Relaxed point defects in Ba5B3CO9N (C2221)

Each is one defect in a periodic cell, named by the atoms that it adds and removes. Nearby atoms may have rearranged, and its site needn't be the most stable one. Unless it was free, the lattice is the bulk crystal's, which may come from another functional.

One N vacancy (B12Ba20C4N3O36, charge -3), loosely relaxed in r2SCAN:
75
Lattice="-10.4753 0 0 -5.2376 -7.3718 8.0152 -5.2376 7.3718 8.0152" pbc="T T T"
Ba -8.218 -0.043 0.288
O -3.439 0.051 1.252
C -10.474 -0.519 2.006
O -7.038 0.05 2.757
O -11.754 2.464 3.011
Ba -9.132 1.727 3.469
Ba -12.736 -0.036 3.717
O -3.401 -2.874 3.839
B -12.564 3.259 3.773
O -6.807 -3.092 3.956
B -6.493 0.015 4.029
O -6.774 2.998 3.988
Ba -9.231 -1.892 4.141
O -5.108 -0.034 4.136
O -3.399 2.885 4.069
B -12.562 -3.163 4.198
O -11.835 -2.284 4.965
O -7.267 0.01 5.174
Ba -5.265 -2.18 5.938
Ba -10.555 -5.315 6.021
N -10.502 0.606 5.952
C -10.54 1.785 6.021
Ba -5.153 2.059 6.012
Ba -10.454 5.194 6.089
O -9.197 -2.258 6.949
O -13.592 0.126 6.931
O -14.351 5.081 7.054
Ba -11.804 -1.812 7.431
B -8.423 -3.146 7.678
O -14.118 -2.894 7.816
B -13.624 4.203 7.821
Ba -7.926 -0.079 7.872
Ba -6.48 5.478 7.876
O -12.314 -4.487 7.952
O -8.94 -4.374 8.035
O -7.121 -2.775 8.04
O -5.272 -0.083 7.962
O -7.091 2.68 7.997
B -14.359 -0.036 8.063
O -8.905 4.282 8.064
B -13.624 -4.113 8.246
O -14.192 2.991 8.165
O -12.31 4.494 8.179
B -8.411 3.019 8.299
Ba -6.582 -5.648 8.551
Ba -11.913 1.805 8.582
O -9.229 2.062 8.886
O -14.433 -4.906 9.012
O -13.778 -0.082 9.33
Ba -10.472 -5.212 10.01
Ba -15.714 -2.206 10.013
C -10.476 -1.821 10.016
N -10.473 -0.644 10.014
Ba -15.708 1.977 10.012
Ba -10.474 5.36 10.015
O -7.174 -0.08 10.706
O -11.722 2.059 11.151
Ba -9.05 1.801 11.458
B -12.539 3.017 11.737
O -17.231 2.996 11.872
O -13.832 -2.775 11.999
B -17.068 -0.036 11.973
O -13.86 2.679 12.037
O -15.679 -0.082 12.073
O -17.309 -2.893 12.215
Ba -13.021 -0.077 12.166
B -12.53 -3.146 12.362
Ba -9.146 -1.808 12.615
O -11.755 -2.259 13.09
O -17.834 0.127 13.105
C -10.4 1.78 14.017
N -10.45 0.601 14.089
O -13.686 0.006 14.865
O -15.845 -0.032 15.901
B -14.461 0.015 16.011

One N vacancy (B12Ba20C4N3O36, charge -1, atomic moments summing to 0.9 μB), loosely relaxed in r2SCAN:
75
Lattice="-10.4753 0 0 -5.2376 -7.3718 8.0152 -5.2376 7.3718 8.0152" pbc="T T T"
Ba -8.056 0.016 0.084
O -3.321 0.008 1.257
C -10.471 -0.504 2.004
O -7.158 0.006 2.748
O -11.741 2.337 3.041
Ba -9.087 1.817 3.48
B -12.534 3.177 3.786
O -3.385 -2.829 3.866
Ba -12.9 0.012 3.925
O -6.804 -3.067 3.985
B -6.556 0.008 4.001
O -6.748 3.013 3.982
O -5.167 -0.005 4.068
O -3.364 2.806 4.112
B -12.541 -3.13 4.199
Ba -9.192 -1.884 4.259
O -11.794 -2.247 4.945
O -7.296 0.014 5.172
Ba -10.506 -5.311 5.991
Ba -5.268 -2.17 5.957
N -10.514 0.585 6.002
C -10.496 1.762 6.028
Ba -5.205 2.06 6.027
Ba -10.438 5.198 6.071
O -13.641 0.08 6.844
O -9.198 -2.256 6.93
O -14.392 5.13 7.078
Ba -11.848 -1.865 7.446
B -8.433 -3.137 7.676
B -13.644 4.244 7.821
Ba -6.531 5.475 7.774
O -12.35 -4.565 7.91
O -14.158 -2.965 7.856
Ba -7.953 -0.059 7.912
B -9.162 -7.363 8.02
O -8.966 -4.357 8.039
O -7.127 -2.789 8.042
O -5.283 -0.076 7.953
B -14.366 -0.045 8.015
O -7.087 2.714 7.994
O -8.905 4.307 8.035
B -13.655 -4.193 8.235
O -14.214 3.042 8.197
O -12.325 4.544 8.154
B -8.411 3.046 8.295
Ba -6.63 -5.548 8.535
Ba -11.917 1.835 8.563
O -9.224 2.102 8.902
O -14.449 -5.031 8.982
O -13.752 -0.087 9.264
Ba -10.474 -5.226 10.017
Ba -15.712 -2.158 10.019
C -10.474 -1.813 10.024
N -10.473 -0.636 10.028
Ba -15.719 1.946 10.021
Ba -10.468 5.349 10.012
O -7.197 -0.089 10.771
O -11.725 2.099 11.134
Ba -9.034 1.833 11.459
B -12.536 3.044 11.743
O -17.207 3.041 11.839
O -13.823 -2.789 11.994
B -17.058 -0.046 12.02
O -13.859 2.712 12.044
O -15.667 -0.078 12.084
Ba -13.003 -0.068 12.129
O -17.267 -2.967 12.18
B -12.519 -3.138 12.361
Ba -9.109 -1.866 12.593
O -11.753 -2.26 13.111
O -17.787 0.079 13.189
N -10.436 0.583 14.03
C -10.449 1.76 14.005
O -13.66 0.014 14.864
O -15.788 -0.002 15.967

One N vacancy (B12Ba20C4N3O36, charge -2, atomic moments summing to 0.5 μB), loosely relaxed in r2SCAN:
75
Lattice="-10.4753 0 0 -5.2376 -7.3718 8.0152 -5.2376 7.3718 8.0152" pbc="T T T"
Ba -8.136 -0.025 0.178
O -3.35 0.02 1.263
C -10.461 -0.614 1.985
O -7.134 0.017 2.747
O -11.749 2.416 3.031
Ba -9.118 1.774 3.452
Ba -12.819 -0.007 3.829
B -12.554 3.23 3.785
O -3.391 -2.844 3.852
O -6.803 -3.083 3.972
B -6.543 0.013 4.005
O -6.776 2.996 3.978
O -5.154 -0.009 4.079
O -3.385 2.848 4.09
B -12.552 -3.144 4.206
Ba -9.21 -1.895 4.176
O -11.819 -2.264 4.966
O -7.292 0.012 5.167
Ba -5.277 -2.156 5.937
Ba -10.526 -5.305 6.018
N -10.512 0.597 5.967
C -10.516 1.774 6.027
Ba -5.192 2.075 6.008
Ba -10.439 5.205 6.086
O -9.194 -2.259 6.933
O -13.621 0.102 6.877
O -14.363 5.09 7.043
Ba -11.817 -1.834 7.445
B -8.427 -3.139 7.677
O -14.136 -2.926 7.828
B -13.628 4.217 7.81
O -12.328 -4.522 7.926
Ba -7.941 -0.072 7.885
Ba -6.48 5.488 7.857
B -9.175 -7.36 8.019
O -8.948 -4.363 8.048
O -7.121 -2.783 8.041
O -5.282 -0.071 7.958
B -14.366 -0.037 8.032
O -7.084 2.701 7.995
O -8.895 4.302 8.057
B -13.637 -4.149 8.232
O -14.192 3.005 8.164
O -12.313 4.518 8.16
B -8.405 3.038 8.299
Ba -6.601 -5.582 8.556
Ba -11.898 1.813 8.57
O -9.222 2.085 8.893
O -14.44 -4.966 8.984
O -13.762 -0.081 9.287
Ba -10.483 -5.222 10.013
Ba -15.716 -2.166 10.018
C -10.481 -1.813 10.02
N -10.475 -0.637 10.018
Ba -15.715 1.984 10.026
Ba -10.481 5.35 10.018
O -7.189 -0.078 10.747
O -11.728 2.072 11.15
Ba -9.032 1.819 11.446
B -12.538 3.028 11.746
O -17.227 3.015 11.871
O -13.837 -2.791 12.001
B -17.063 -0.036 12.003
O -15.672 -0.075 12.08
O -13.858 2.694 12.057
O -17.295 -2.919 12.207
Ba -13.013 -0.079 12.161
B -12.534 -3.154 12.37
Ba -9.133 -1.835 12.586
O -11.766 -2.278 13.117
O -17.81 0.105 13.156
C -10.427 1.761 14.011
N -10.443 0.584 14.071
O -13.661 0.016 14.874
O -15.801 -0.014 15.955

One B vacancy (B11Ba20C4N4O36, charge -2, atomic moments summing to 0.9 μB), relaxed in r2SCAN:
75
Lattice="-10.4753 0 0 -5.2376 -7.3718 8.0152 -5.2376 7.3718 8.0152" pbc="T T T"
O -3.085 -0.035 1.738
C -10.442 -1.802 1.961
N -10.347 -0.632 2.041
O -7.173 -0.028 2.808
O -11.649 2.286 3.13
Ba -9.008 1.883 3.454
B -12.469 3.158 3.816
O -6.681 3.033 3.875
O -6.705 -3.046 4.031
O -3.336 -2.801 4.052
Ba -12.906 0.035 4.127
B -6.562 0 4.056
O -5.18 -0.004 4.144
O -3.293 2.786 4.171
B -12.481 -3.133 4.306
Ba -9.027 -1.929 4.508
O -11.665 -2.252 4.987
O -7.307 0.049 5.227
Ba -5.233 -2.159 6.009
C -10.345 1.684 6.021
Ba -5.242 2.099 6.009
Ba -10.426 -5.436 6.056
N -10.459 0.517 6.107
Ba -10.46 5.396 6.056
O -13.667 0.02 6.852
O -9.172 -2.176 7.063
O -14.568 5.15 7.088
Ba -11.864 -1.946 7.521
Ba -6.844 5.638 7.523
B -13.729 4.269 7.747
B -8.42 -3.091 7.777
O -12.407 -4.626 7.936
O -7.105 2.783 7.908
O -8.99 4.278 7.908
O -14.196 -3.02 7.957
B -14.367 0.002 8.041
Ba -7.933 -0.009 8.015
O -5.285 -0.005 8.012
O -12.416 4.622 8.04
O -8.978 -4.305 8.101
O -7.112 -2.78 8.129
O -14.201 3.01 8.072
B -8.424 3.071 8.25
B -13.717 -4.281 8.265
Ba -11.867 1.948 8.521
Ba -6.841 -5.679 8.626
O -14.533 -5.177 8.927
O -9.168 2.158 8.968
O -13.717 0 9.263
N -10.509 -0.483 9.944
Ba -10.253 5.562 9.925
Ba -10.364 -5.482 9.952
Ba -15.748 -2.119 10.016
C -10.398 -1.652 10.008
Ba -15.725 2.138 10.005
O -7.317 -0.035 10.726
O -11.718 2.154 11.074
Ba -9.078 1.91 11.538
B -12.483 3.099 11.727
O -13.781 -2.805 11.815
B -17.123 0.008 11.941
O -15.734 -0.003 11.938
Ba -13.034 -0.024 11.947
O -17.217 3.014 11.934
O -13.816 2.799 12.03
O -17.244 -2.949 12.13
B -12.479 -3.119 12.214
Ba -9.113 -1.905 12.559
O -11.76 -2.213 12.972
O -17.822 0.075 13.138
N -10.519 0.598 14.031
C -10.571 1.774 14.072
O -13.791 0.008 14.446
O -15.981 -0.005 15.859
Ba -18.486 -0.008 15.993

One C vacancy (B12Ba20C3N4O36, charge -2), loosely relaxed in r2SCAN:
75
Lattice="-10.4753 0 0 -5.2376 -7.3718 8.0152 -5.2376 7.3718 8.0152" pbc="T T T"
Ba -8.225 -0.019 0.308
O -3.376 0.044 1.245
N -10.476 -0.474 2
O -7.101 0.045 2.763
O -11.732 2.461 3.019
Ba -9.107 1.798 3.469
Ba -12.725 -0.019 3.703
O -3.388 -2.838 3.822
B -12.55 3.255 3.786
O -6.825 -3.057 3.948
B -6.512 0.036 4.022
O -6.757 3.027 4.001
Ba -9.232 -1.837 4.071
O -5.126 0.002 4.097
O -3.378 2.861 4.079
B -12.551 -3.137 4.172
O -11.804 -2.246 4.91
O -7.27 0.042 5.177
Ba -5.269 -2.15 5.926
N -10.515 0.601 5.942
Ba -10.552 -5.295 6.002
C -10.547 1.775 6.023
Ba -5.16 2.077 6.02
Ba -10.447 5.224 6.1
O -9.175 -2.247 6.886
O -13.572 0.133 6.93
O -14.387 5.127 7.111
Ba -11.799 -1.83 7.389
B -8.421 -3.131 7.639
O -14.122 -2.898 7.806
B -13.639 4.237 7.848
O -12.336 -4.512 7.945
Ba -7.929 -0.073 7.862
O -5.262 -0.079 7.945
B -9.203 -7.338 8.001
O -8.955 -4.347 8.022
O -7.114 -2.782 8.012
O -7.073 2.717 8.022
Ba -6.486 5.532 7.952
B -14.348 -0.035 8.055
O -8.889 4.314 8.074
B -13.639 -4.118 8.236
O -14.204 3.028 8.204
O -12.326 4.534 8.198
B -8.4 3.046 8.303
Ba -6.607 -5.577 8.557
Ba -11.915 1.817 8.587
O -9.226 2.082 8.866
O -14.458 -4.91 9.004
O -13.783 -0.08 9.329
Ba -10.474 -5.197 10.017
Ba -15.714 -2.186 10.016
C -10.476 -1.817 10.018
N -10.476 -0.64 10.022
Ba -15.714 1.931 10.02
Ba -10.475 5.376 10.018
O -7.168 -0.081 10.706
O -11.725 2.085 11.169
Ba -9.03 1.821 11.444
B -12.553 3.047 11.733
O -17.224 3.026 11.833
O -13.836 -2.78 12.027
B -17.077 -0.036 11.981
O -13.879 2.716 12.015
O -15.688 -0.08 12.091
O -17.303 -2.897 12.229
Ba -13.022 -0.068 12.173
B -12.529 -3.13 12.401
Ba -9.147 -1.836 12.647
O -17.853 0.132 13.106
O -11.775 -2.245 13.152
C -10.402 1.78 14.015
N -10.434 0.606 14.091
O -13.682 0.036 14.862
O -15.827 0.002 15.941

One interstitial O atom (B12Ba20C4N4O37, charge -2), loosely relaxed in r2SCAN:
77
Lattice="-10.4753 0 0 -5.2376 -7.3718 8.0152 -5.2376 7.3718 8.0152" pbc="T T T"
O -3.32 -0.033 1.239
N -10.435 -0.164 1.362
C -10.399 -1.009 2.331
O -7.141 -0.071 2.707
O -11.819 2.239 3.028
Ba -9.208 1.59 3.322
B -12.583 3.131 3.735
O -3.368 -2.839 3.849
Ba -12.912 -0.056 3.919
O -6.887 2.902 3.904
O -6.741 -3.149 4.011
B -6.555 -0.054 3.964
O -5.16 -0.04 4.03
O -3.427 2.804 4.066
B -12.553 -3.167 4.279
Ba -9.136 -2.067 4.491
O -11.832 -2.273 5.033
O -7.276 -0.071 5.144
Ba -5.256 -2.135 5.95
Ba -10.502 -5.365 6.024
N -10.531 0.637 6.023
C -10.408 1.809 5.997
Ba -5.276 2.063 5.959
Ba -10.445 5.168 6.008
O -13.691 0.094 6.794
O -14.356 5.155 7.007
O -9.241 -2.156 7.127
Ba -11.866 -1.794 7.485
B -13.631 4.233 7.724
Ba -6.502 5.446 7.703
B -8.457 -3.088 7.778
O -14.145 -2.913 7.815
O -12.334 -4.517 7.878
Ba -13.295 -7.342 8.032
B -14.389 0.001 7.989
Ba -7.919 -0.019 7.981
O -5.301 -0.025 7.961
O -7.127 2.702 7.957
O -14.186 3.002 8.008
O -8.922 4.322 7.978
B -9.155 7.343 8.005
O -8.989 -4.321 8.087
O -7.13 -2.764 8.082
O -12.32 4.523 8.103
B -13.643 -4.145 8.193
B -8.438 3.067 8.264
Ba -6.639 -5.529 8.466
Ba -11.913 1.827 8.506
O -14.445 -4.974 8.916
O -9.253 2.152 8.911
O -13.731 -0.057 9.214
Ba -10.522 -5.265 10.016
Ba -15.683 -2.127 9.987
N -10.459 -0.616 10.045
Ba -15.685 2.242 10.031
Ba -10.488 5.3 9.983
C -10.563 -1.789 10.06
O -15.703 4.993 10.13
O -7.222 -0.059 10.76
O -11.737 2.056 11.064
Ba -9.058 1.833 11.448
B -12.498 2.976 11.761
O -13.857 -2.786 11.94
O -15.659 -0.067 12.031
B -17.048 -0.03 11.989
O -17.262 2.96 12.017
O -17.288 -3.014 12.098
Ba -12.997 -0.108 12.088
O -13.793 2.623 12.15
B -12.577 -3.222 12.292
Ba -9.099 -1.883 12.541
O -11.751 -2.388 13.039
O -17.756 0.042 13.18
N -10.461 0.569 13.896
C -10.485 1.744 13.96
O -13.662 0.004 14.843
O -15.786 -0.039 15.952

One interstitial O atom (B12Ba20C4N4O37, charge -1, atomic moments summing to 0.6 μB), loosely relaxed in r2SCAN:
77
Lattice="-10.4753 0 0 -5.2376 -7.3718 8.0152 -5.2376 7.3718 8.0152" pbc="T T T"
O -3.301 -0.023 1.236
N -10.475 -0.203 1.418
C -10.408 -1.191 2.177
O -7.199 -0.068 2.737
O -11.774 2.213 3.039
Ba -9.13 1.732 3.394
B -12.55 3.111 3.737
O -3.355 -2.81 3.859
Ba -12.975 -0.023 3.943
O -6.828 2.942 3.915
O -6.735 -3.126 4.034
B -6.571 -0.036 3.975
O -5.178 -0.025 4.012
O -3.393 2.779 4.067
B -12.529 -3.14 4.255
Ba -9.086 -2.017 4.501
O -11.781 -2.221 4.959
O -7.275 -0.029 5.168
Ba -10.493 -5.354 6.007
Ba -5.247 -2.133 5.958
N -10.511 0.598 6
C -10.446 1.773 5.993
Ba -5.26 2.058 5.987
Ba -10.466 5.188 6.002
O -13.7 0.062 6.785
O -14.4 5.155 7.044
O -9.231 -2.16 7.088
Ba -11.872 -1.828 7.473
Ba -6.56 5.455 7.629
B -13.65 4.235 7.745
B -8.458 -3.083 7.765
O -14.162 -2.953 7.848
O -12.345 -4.548 7.876
O -7.13 2.718 7.936
Ba -13.262 -7.348 7.991
B -14.385 -0.009 7.99
Ba -7.949 -0.011 7.991
O -5.3 -0.021 7.978
O -14.186 2.997 8.036
O -8.934 4.324 7.959
B -9.155 7.354 8.01
O -8.993 -4.313 8.081
O -7.136 -2.758 8.084
O -12.338 4.546 8.108
B -13.653 -4.185 8.208
B -8.441 3.073 8.258
Ba -6.663 -5.481 8.471
Ba -11.915 1.838 8.524
O -14.438 -5.04 8.932
O -9.245 2.164 8.922
O -13.721 -0.061 9.21
Ba -10.503 -5.257 9.997
Ba -15.697 -2.111 9.995
C -10.546 -1.784 10.04
N -10.463 -0.61 10.028
Ba -15.697 2.141 10.024
Ba -10.489 5.299 9.991
O -15.717 4.89 10.096
O -7.23 -0.057 10.776
O -11.742 2.079 11.074
Ba -9.059 1.849 11.479
B -12.496 3.001 11.772
O -13.856 -2.817 11.935
O -15.659 -0.06 12.023
B -17.05 -0.036 12.001
O -17.248 2.981 12.002
O -17.27 -3.027 12.088
Ba -12.996 -0.084 12.064
O -13.797 2.665 12.157
B -12.559 -3.193 12.292
Ba -9.094 -1.885 12.54
O -11.767 -2.327 13.027
O -17.746 0.018 13.199
N -10.465 0.535 13.92
C -10.484 1.709 13.993
O -13.674 0.011 14.841
O -15.786 -0.028 15.972

One interstitial N atom (B12Ba20C4N5O36, charge +3), loosely relaxed in r2SCAN:
77
Lattice="-10.4753 0 0 -5.2376 -7.3718 8.0152 -5.2376 7.3718 8.0152" pbc="T T T"
O -5.319 0 0.037
B -3.929 -0.005 0.025
O -3.245 -0.047 1.23
C -10.582 -1.689 1.951
N -10.451 -0.519 1.998
O -7.204 -0.033 2.813
O -11.755 2.27 3.063
Ba -9.083 1.769 3.463
O -6.85 3.114 3.611
B -12.56 3.062 3.864
O -3.367 -2.777 3.989
Ba -12.964 -0.054 3.96
B -6.535 0.016 4.031
O -6.71 -3.078 4.062
O -5.148 -0.05 4.072
O -3.389 2.694 4.162
B -12.522 -3.14 4.259
Ba -8.989 -1.856 4.388
O -11.659 -2.231 4.84
O -7.229 0.13 5.228
Ba -10.509 -5.328 6.019
Ba -5.241 -2.233 5.963
N -10.497 0.553 6.001
C -10.432 1.729 5.989
Ba -5.218 2.053 6.035
Ba -10.621 5.278 6.172
O -8.992 -2.133 6.919
O -13.593 -0.277 7.013
O -14.506 5.078 7.112
Ba -11.512 -1.998 7.354
Ba -6.682 5.493 7.445
B -8.33 -3.092 7.655
B -13.697 4.193 7.801
Ba -7.959 0.092 7.913
O -7.127 2.8 7.878
O -8.956 4.377 7.929
O -8.971 -4.255 8.019
O -7.001 -2.857 8.008
Ba -13.22 7.309 8.036
O -12.304 -4.484 8.068
B -14.394 -0.31 8.075
O -14.179 2.933 8.107
O -12.392 4.563 8.144
O -15.693 0.004 8.176
B -8.439 3.138 8.235
Ba -6.704 -5.54 8.523
Ba -11.855 1.857 8.509
B -13.532 -4.287 8.556
O -14.021 -2.863 8.765
O -14.48 -5.164 8.888
O -9.215 2.234 8.928
O -13.811 -0.722 9.446
N -13.166 -2.015 9.575
N -10.435 -0.468 9.75
Ba -10.338 -5.305 10.01
C -10.259 -1.6 10.021
Ba -15.818 2.235 10.048
Ba -10.456 5.306 10.04
Ba -16.26 -2.074 10.175
O -13.447 -2.337 10.94
O -7.363 -0.065 10.951
O -11.824 2.141 11.051
Ba -9.134 1.881 11.48
B -12.546 3.098 11.738
B -12.33 -2.972 11.828
O -17.306 2.96 12.007
B -17.112 0.02 12.136
O -15.72 0.011 12.072
O -13.876 2.834 12.071
Ba -13.076 0.159 12.227
O -17.303 -3.094 12.321
Ba -9.089 -1.846 12.617
O -11.903 -2.168 12.8
O -17.74 0.03 13.37
N -10.51 0.572 14.042
C -10.417 1.746 14.064
O -13.738 0.06 14.84

One interstitial N atom (B12Ba20C4N5O36, charge -1), loosely relaxed in r2SCAN:
77
Lattice="-10.4753 0 0 -5.2376 -7.3718 8.0152 -5.2376 7.3718 8.0152" pbc="T T T"
Ba -8.035 0.056 0.104
O -3.282 0.016 1.227
N -10.475 -1.347 2.003
N -10.489 -0.097 2.02
O -7.205 0.016 2.768
O -11.75 2.377 3.04
Ba -9.085 1.907 3.48
B -12.549 3.228 3.764
O -3.352 -2.75 3.863
Ba -12.922 0.06 3.893
O -6.763 3.089 3.927
B -6.549 0.049 3.991
O -5.158 0.047 4.005
O -6.763 -3.016 4.056
O -3.383 2.862 4.081
B -12.52 -3.085 4.237
Ba -9.086 -1.827 4.425
O -11.753 -2.151 4.911
O -7.237 0.08 5.193
Ba -10.493 -5.275 6.016
Ba -5.225 -2.081 5.963
N -10.48 0.617 6.001
C -10.5 1.793 6.002
Ba -5.231 2.095 5.995
Ba -10.504 5.291 6.031
O -13.682 0.076 6.797
O -9.195 -2.169 7.012
O -14.442 5.22 7.098
Ba -11.851 -1.816 7.443
Ba -6.634 5.537 7.586
B -8.425 -3.064 7.73
O -7.151 2.756 7.846
B -13.674 4.285 7.768
O -12.337 -4.511 7.927
O -14.15 -2.917 7.881
O -10.567 -7.329 8.005
B -9.175 -7.324 8.019
B -14.37 0.014 7.998
Ba -7.934 0.019 7.966
O -5.287 -0.008 7.978
O -14.166 3.016 7.989
O -8.959 4.354 7.957
O -8.958 -4.287 8.08
O -7.111 -2.731 8.073
O -12.368 4.62 8.146
B -13.647 -4.148 8.246
B -8.443 3.103 8.23
Ba -6.642 -5.463 8.536
Ba -11.909 1.905 8.556
O -9.221 2.192 8.926
O -14.445 -5.003 8.966
O -13.716 -0.013 9.225
Ba -10.478 -5.174 10.007
Ba -15.719 -2.065 10.016
C -10.479 -1.733 10.011
N -10.481 -0.556 10.016
Ba -15.714 2.067 10.01
C -15.697 4.818 10.004
Ba -10.48 5.352 10.021
O -7.244 -0.014 10.8
O -11.737 2.194 11.098
Ba -9.063 1.905 11.487
B -12.513 3.104 11.796
O -13.848 -2.728 11.951
B -17.067 0.015 12.028
O -15.674 -0.007 12.046
O -17.263 3.021 12.025
O -17.285 -2.913 12.148
Ba -13.019 0.021 12.06
O -13.805 2.756 12.181
B -12.535 -3.062 12.295
Ba -9.106 -1.803 12.586
O -11.765 -2.171 13.018
O -17.757 0.083 13.227
N -10.476 0.615 14.024
C -10.452 1.791 14.017
O -13.723 0.076 14.833

One interstitial N atom (B12Ba20C4N5O36, charge -3), loosely relaxed in r2SCAN:
77
Lattice="-10.4753 0 0 -5.2376 -7.3718 8.0152 -5.2376 7.3718 8.0152" pbc="T T T"
O -3.156 0.016 1.086
C -10.496 -1.667 1.908
N -10.429 -0.494 1.929
O -7.322 -0.098 2.696
O -11.834 2.328 2.885
Ba -9.247 1.715 3.513
B -12.623 3.207 3.599
O -3.136 -2.581 3.791
B -6.634 -0.017 3.896
O -5.246 0.069 3.86
Ba -2.586 0.146 3.893
O -6.922 2.826 3.884
O -3.457 2.864 3.954
B -12.288 -2.823 4.174
Ba -8.855 -2.3 4.243
O -11.553 -1.801 4.743
O -7.292 -0.07 5.114
O -7.186 -4.361 5.658
Ba -10.092 -5.252 5.857
Ba -5.497 -2.257 5.88
Ba -5.297 2.032 5.934
Ba -10.58 5.206 5.949
C -10.725 2.001 6.134
N -10.768 0.884 6.497
O -13.954 -0.082 6.561
O -9.267 -2.168 6.916
O -14.405 5.147 6.946
Ba -11.98 -1.815 7.302
Ba -6.656 5.406 7.471
O -14.317 -3.112 7.74
B -8.523 -2.996 7.729
B -13.661 4.24 7.676
B -14.479 -0.063 7.842
O -7.267 2.706 7.768
O -12.379 -4.55 7.865
O -9.013 4.348 7.863
O -10.504 -7.318 7.964
Ba -8.082 0.038 8.004
O -5.391 0.014 7.982
O -14.202 3.009 7.97
O -9.038 -4.214 8.127
O -12.377 4.615 8.089
Ba -6.665 -5.338 8.167
B -13.702 -4.27 8.188
O -7.263 -2.592 8.186
B -8.52 3.113 8.23
O -14.424 -5.131 8.997
O -13.691 -0.156 8.981
O -9.243 2.316 9.088
Ba -12.014 2.111 9.251
N -10.554 -0.75 9.774
Ba -10.587 -5.179 9.913
Ba -15.742 -2.096 9.918
Ba -10.38 5.406 9.927
C -10.686 -1.904 9.954
Ba -15.699 2.086 10.009
O -7.349 0.021 10.805
N -13.71 2.518 11.551
O -11.625 4.064 11.598
Ba -8.909 2.133 11.675
O -11.369 1.664 11.779
O -15.706 -0.134 11.914
O -17.352 -2.932 11.969
O -13.928 -2.925 11.967
Ba -13.036 -0.161 12.017
B -17.086 -0.035 11.98
O -16.964 3.298 12.058
B -12.315 2.779 12.188
B -12.619 -3.299 12.265
Ba -9.151 -1.761 12.438
O -11.767 -2.457 12.956
O -17.696 0.012 13.222
C -9.937 1.184 14.117
N -10.528 0.203 14.379
O -13.731 -0.086 14.706
B -14.355 -0.008 15.94
Ba -18.394 0.01 15.999

One interstitial N atom (B12Ba20C4N5O36, charge -2, atomic moments summing to 0.7 μB), loosely relaxed in r2SCAN:
77
Lattice="-10.4753 0 0 -5.2376 -7.3718 8.0152 -5.2376 7.3718 8.0152" pbc="T T T"
O -3.219 0.01 1.175
C -10.478 -1.583 1.938
N -10.509 -0.408 1.895
O -7.345 -0.095 2.724
O -11.826 2.318 2.882
Ba -9.221 1.777 3.499
B -12.598 3.2 3.61
O -6.434 -3.174 3.834
O -3.145 -2.627 3.788
B -6.66 -0.021 3.925
O -5.27 0.046 3.902
Ba -2.589 0.132 3.895
O -6.914 2.899 3.886
O -3.434 2.866 3.97
B -12.297 -2.849 4.174
Ba -8.918 -2.239 4.31
O -11.588 -1.83 4.779
O -7.325 -0.04 5.143
O -7.604 -4.711 5.396
Ba -5.389 -2.138 5.934
Ba -5.299 2.059 5.918
Ba -10.28 -5.298 5.977
Ba -10.543 5.198 5.977
C -10.662 1.955 6.087
N -10.734 0.849 6.477
O -13.937 -0.085 6.553
O -9.273 -2.206 6.945
O -14.408 5.147 6.979
Ba -11.959 -1.814 7.343
Ba -6.655 5.385 7.492
B -8.505 -3.048 7.721
B -13.665 4.221 7.689
O -12.367 -4.588 7.828
O -14.268 -3.099 7.767
B -14.474 -0.059 7.83
O -7.23 2.708 7.795
O -9.004 4.325 7.895
O -10.543 -7.342 8.009
Ba -8.085 0.012 7.971
O -5.39 -0.001 7.951
O -14.216 2.988 7.962
Ba -13.186 7.35 8.012
B -9.155 7.344 8.002
O -9.023 -4.255 8.144
O -7.206 -2.675 8.087
O -12.373 4.567 8.099
Ba -6.693 -5.401 8.241
B -13.682 -4.283 8.176
B -8.502 3.089 8.239
O -14.415 -5.145 8.97
O -13.7 -0.149 8.971
Ba -11.973 1.97 9.06
O -9.223 2.256 9.061
N -10.522 -0.752 9.798
Ba -10.579 -5.192 9.95
Ba -15.69 -2.076 9.949
Ba -15.782 2.056 9.918
C -10.636 -1.91 9.968
Ba -10.418 5.345 9.957
O -7.263 -0.006 10.794
N -13.668 2.682 11.285
O -11.335 1.817 11.564
Ba -8.851 2.08 11.633
O -17.31 -2.947 11.985
O -13.909 -2.837 11.961
B -17.03 -0.013 11.99
O -15.644 -0.045 11.959
B -12.307 2.856 12.023
O -16.937 3.287 12.024
Ba -12.96 -0.013 12.21
B -12.605 -3.221 12.262
Ba -9.121 -1.784 12.462
O -11.753 -2.387 12.964
O -17.678 0.039 13.215
C -10.001 1.244 14.094
N -10.56 0.231 14.3
O -13.744 -0.106 14.801
